Relaxed surfaces of AgAu2In3O6 (C2/m)

Miller indices refer to the conventional cell with roughly a = 5.7 Å, b = 9.9 Å, c = 6.5 Å, beta = 106.9°. A slab's termination, or an adsorbate's site, needn't be the most stable one. Unless it was free, the lattice is the bulk crystal's, which may come from another functional.

A (13-1) slab (4 Ag, 8 Au, 12 In and 24 O atoms), relaxed in r2SCAN+rVV10:
48
Lattice="7.3093 0 0 -2.8624 8.7932 0 0 0 23.7827" pbc="T T F"
O 4.781 3.116 7.179
O 3.201 0.237 7.27
O -1.197 6.107 7.275
In 4.983 1.184 7.85
Au 1.482 1.112 7.904
In -0.868 4.115 7.865
Au 4.384 6.971 7.86
In 0.562 7.054 7.891
Ag 3.003 4.007 7.994
O 1.083 4.958 8.302
O 2.609 7.883 8.305
O -0.3 1.992 8.38
O 4.711 1.312 9.986
O -1.114 4.224 10.013
O 0.433 7.152 10.009
In -0.655 2.161 10.527
In 0.827 5.107 10.489
In 2.304 8.029 10.508
Au 2.974 2.196 10.566
Au 4.454 5.104 10.6
Ag -1.36 8.039 10.652
O 6.977 0.136 11.139
O 1.23 3.083 11.116
O 2.707 5.985 11.148
O 6.262 2.393 12.644
O 0.36 5.338 12.635
O 1.837 8.24 12.667
Ag 4.427 3.284 13.131
Au 2.955 0.334 13.217
Au -1.387 6.219 13.183
In 6.584 0.369 13.256
In 0.763 3.294 13.275
In 2.24 6.216 13.294
O 1.218 1.218 13.797
O 2.634 4.171 13.774
O 4.18 7.098 13.77
O 6.229 0.538 15.403
O 0.458 3.44 15.477
O 1.983 6.365 15.481
Ag 0.064 7.316 15.789
In 0.947 1.346 15.933
Au 4.447 1.418 15.879
In 2.504 4.269 15.892
Au -1.317 4.352 15.923
In 3.935 7.208 15.918
O 2.728 2.293 16.513
O 4.263 5.216 16.508
O -1.714 8.207 16.604

A (100) slab (4 Ag, 8 Au, 12 In and 24 O atoms), relaxed in r2SCAN+rVV10:
48
Lattice="6.5162 0 0 0 9.8498 0 0 0 23.844" pbc="T T F"
O 2.881 0 7.172
O 2.974 3.272 7.309
O 2.974 6.578 7.309
In 1.821 1.618 7.89
Au 4.921 3.266 7.889
In 1.852 4.925 7.902
Au 4.921 6.584 7.889
In 1.821 8.232 7.89
Ag 4.832 0 8.019
O 0.409 3.27 8.324
O 0.409 6.58 8.324
O 0.417 0 8.415
O 2.092 1.658 10.037
O 2.04 4.925 10.006
O 2.092 8.192 10.037
In 0.755 0 10.542
In 0.756 3.296 10.533
In 0.756 6.554 10.533
Au 4.045 1.666 10.612
Au 4.045 8.184 10.612
Ag 4.028 4.925 10.683
O 6.005 1.664 11.152
O 6.058 4.925 11.203
O 6.005 8.186 11.152
O 1.225 0 12.641
O 1.278 3.261 12.692
O 1.278 6.589 12.692
Ag 3.255 0 13.161
Au 3.238 3.259 13.232
Au 3.238 6.591 13.232
In 0.011 1.629 13.311
In 0.011 4.925 13.302
In 0.011 8.221 13.311
O 5.242 0 13.838
O 5.191 3.267 13.807
O 5.191 6.583 13.807
O 0.35 4.925 15.429
O 0.357 1.655 15.52
O 0.357 8.195 15.52
Ag 2.451 4.925 15.825
In 5.431 0 15.942
Au 2.362 1.659 15.955
In 5.462 3.307 15.954
In 5.462 6.543 15.954
Au 2.362 8.19 15.955
O 4.309 1.653 16.535
O 4.309 8.197 16.535
O 4.402 4.925 16.672
